Relaxed surfaces of TaS2C2TiLiZr (R3m)

Miller indices refer to the conventional cell with roughly a = 3.3 Å, c = 34.3 Å. A slab's termination, or an adsorbate's site, needn't be the most stable one. Unless it was free, the lattice is the bulk crystal's, which may come from another functional.

A (0001) slab (4 C, 2 Li, 4 S, 2 Ta, 2 Ti and 2 Zr atoms), relaxed in r2SCAN with the first 11 atoms held:
16
Lattice="3.311 0 0 0 5.7348 0 0 0 26.447" pbc="T T F"
Li 0 5.698 6.684
S 1.655 0.982 7.872
S 0 3.799 7.917
Zr 0 0 9.638
Zr 1.655 2.867 9.638
C 0 1.912 10.891
C 1.655 4.779 10.891
Ta 1.655 0.956 12.148
Ta 0 3.823 12.148
C 0 0 13.403
C 1.655 2.867 13.403
Ti 0 1.931 14.47
Ti 1.655 4.756 14.505
S 1.655 0.933 16.066
S 0 3.841 16.057
Li 0 1.926 17.287

A (0001) slab (4 C, 2 Li, 4 S, 2 Ta, 2 Ti and 2 Zr atoms), relaxed in r2SCAN with the first 11 atoms held:
16
Lattice="3.311 0 0 0 5.7348 0 0 0 26.447" pbc="T T F"
Li 0 1.944 6.656
S 1.655 0.932 7.867
S 0 3.846 7.902
Ti 0 1.912 9.46
Ti 1.655 4.779 9.46
C 0 0 10.544
C 1.655 2.867 10.544
Ta 1.655 0.956 11.799
Ta 0 3.823 11.799
C 0 1.912 13.056
C 1.655 4.779 13.056
Zr 1.655 2.879 14.321
Zr 0 5.725 14.294
S 0 3.804 16.038
S 1.655 0.979 16.064
Li 0 5.711 17.259

A (0001) slab with H added as an adsorbate (8 C, 1 H, 4 Li, 8 S, 4 Ta, 4 Ti and 4 Zr atoms), relaxed in r2SCAN with the first 22 atoms held:
33
Lattice="3.311 5.7348 0 -3.311 5.7348 0 0 0 26.447" pbc="T T F"
Li 0 5.698 6.684
Li 0 11.433 6.684
S 0 3.799 7.917
S -1.655 6.717 7.872
S 1.655 6.717 7.872
S 0 9.534 7.917
Zr 0 0 9.638
Zr -1.655 2.867 9.638
Zr 1.655 2.867 9.638
Zr 0 5.735 9.638
C 0 1.912 10.891
C -1.655 4.779 10.891
C 1.655 4.779 10.891
C 0 7.646 10.891
Ta 0 3.823 12.148
Ta -1.655 6.691 12.148
Ta 1.655 6.691 12.148
Ta 0 9.558 12.148
C 0 0 13.403
C -1.655 2.867 13.403
C 1.655 2.867 13.403
C 0 5.735 13.403
Ti 1.713 4.794 14.417
Ti -0.006 7.671 14.449
Ti -0.003 1.888 14.451
Ti -1.685 4.795 14.458
S 1.622 6.625 16.049
S -1.653 6.666 16.055
S 0 9.58 16.074
S -0.152 3.731 16.293
H 1.178 4.053 16.443
Li -0.034 1.668 17.336
Li 0.002 7.644 17.271

A (0001) slab with H added as an adsorbate (8 C, 1 H, 4 Li, 8 S, 4 Ta, 4 Ti and 4 Zr atoms), relaxed in r2SCAN with the first 22 atoms held:
33
Lattice="3.311 5.7348 0 -3.311 5.7348 0 0 0 26.447" pbc="T T F"
Li 0 5.698 6.684
Li 0 11.433 6.684
S 0 3.799 7.917
S -1.655 6.717 7.872
S 1.655 6.717 7.872
S 0 9.534 7.917
Zr 0 0 9.638
Zr -1.655 2.867 9.638
Zr 1.655 2.867 9.638
Zr 0 5.735 9.638
C 0 1.912 10.891
C -1.655 4.779 10.891
C 1.655 4.779 10.891
C 0 7.646 10.891
Ta 0 3.823 12.148
Ta -1.655 6.691 12.148
Ta 1.655 6.691 12.148
Ta 0 9.558 12.148
C 0 0 13.403
C -1.655 2.867 13.403
C 1.655 2.867 13.403
C 0 5.735 13.403
Ti 0.003 1.914 14.449
Ti 1.655 4.8 14.423
Ti -0.003 7.649 14.449
Ti -1.655 4.794 14.454
S -1.655 6.647 16.059
S 1.655 6.653 16.051
S 0.017 3.806 16.157
S -0.017 9.54 16.157
H 1.655 3.878 16.284
Li -0.003 1.818 17.298
Li 0.003 7.553 17.298

A (0001) slab with H added as an adsorbate (8 C, 1 H, 4 Li, 8 S, 4 Ta, 4 Ti and 4 Zr atoms), relaxed in r2SCAN with the first 22 atoms held:
33
Lattice="3.311 5.7348 0 -3.311 5.7348 0 0 0 26.447" pbc="T T F"
Li 0 1.944 6.656
Li 0 7.679 6.656
S 0 3.846 7.902
S -1.655 6.666 7.867
S 1.655 6.666 7.867
S 0 9.581 7.902
Ti 0 1.912 9.46
Ti -1.655 4.779 9.46
Ti 1.655 4.779 9.46
Ti 0 7.646 9.46
C 0 0 10.544
C -1.655 2.867 10.544
C 1.655 2.867 10.544
C 0 5.735 10.544
Ta 0 3.823 11.799
Ta -1.655 6.691 11.799
Ta 1.655 6.691 11.799
Ta 0 9.558 11.799
C 0 1.912 13.056
C -1.655 4.779 13.056
C 1.655 4.779 13.056
C 0 7.646 13.056
Zr -0.002 5.737 14.278
Zr -1.638 8.599 14.254
Zr 1.651 8.595 14.278
Zr -0.002 11.457 14.277
S -1.681 6.751 16.049
S 1.659 6.713 16.053
S 0.018 9.536 16.073
S -0.088 3.871 16.289
H 1.285 3.689 16.411
Li -3.306 5.736 17.254
Li -0.026 5.941 17.314

A (0001) slab (8 C, 4 Li, 8 S, 4 Ta, 4 Ti and 4 Zr atoms), relaxed in HSE06+D4 with the first 22 atoms held:
32
Lattice="3.311 5.7348 0 -3.311 5.7348 0 0 0 26.447" pbc="T T F"
Li 0 5.698 6.684
Li 0 11.433 6.684
S 0 3.799 7.917
S -1.655 6.717 7.872
S 1.655 6.717 7.872
S 0 9.534 7.917
Zr 0 0 9.638
Zr -1.655 2.867 9.638
Zr 1.655 2.867 9.638
Zr 0 5.735 9.638
C 0 1.912 10.891
C -1.655 4.779 10.891
C 1.655 4.779 10.891
C 0 7.646 10.891
Ta 0 3.823 12.148
Ta -1.655 6.691 12.148
Ta 1.655 6.691 12.148
Ta 0 9.558 12.148
C 0 0 13.403
C -1.655 2.867 13.403
C 1.655 2.867 13.403
C 0 5.735 13.403
Ti 0 1.936 14.437
Ti 0 7.671 14.437
Ti -1.655 4.751 14.48
Ti 1.655 4.751 14.48
S 0 3.839 16.009
S -1.655 6.672 16.014
S 1.655 6.672 16.014
S 0 9.574 16.009
Li 0 1.922 17.227
Li 0 7.657 17.227

A (0001) slab with H added as an adsorbate (8 C, 1 H, 4 Li, 8 S, 4 Ta, 4 Ti and 4 Zr atoms), relaxed in HSE06+D4 with the first 22 atoms held:
33
Lattice="3.311 5.7348 0 -3.311 5.7348 0 0 0 26.447" pbc="T T F"
Li 0 5.698 6.684
Li 0 11.433 6.684
S 0 3.799 7.917
S -1.655 6.717 7.872
S 1.655 6.717 7.872
S 0 9.534 7.917
Zr 0 0 9.638
Zr -1.655 2.867 9.638
Zr 1.655 2.867 9.638
Zr 0 5.735 9.638
C 0 1.912 10.891
C -1.655 4.779 10.891
C 1.655 4.779 10.891
C 0 7.646 10.891
Ta 0 3.823 12.148
Ta -1.655 6.691 12.148
Ta 1.655 6.691 12.148
Ta 0 9.558 12.148
C 0 0 13.403
C -1.655 2.867 13.403
C 1.655 2.867 13.403
C 0 5.735 13.403
Ti -0.002 1.89 14.42
Ti -1.68 4.794 14.428
Ti 1.706 4.79 14.394
Ti -0.006 7.67 14.419
S 1.626 6.631 16.002
S -1.652 6.668 16.007
S 0.007 9.582 16.021
S -0.147 3.732 16.226
H 1.175 4.074 16.395
Li 0.001 7.65 17.211
Li -0.027 1.679 17.276
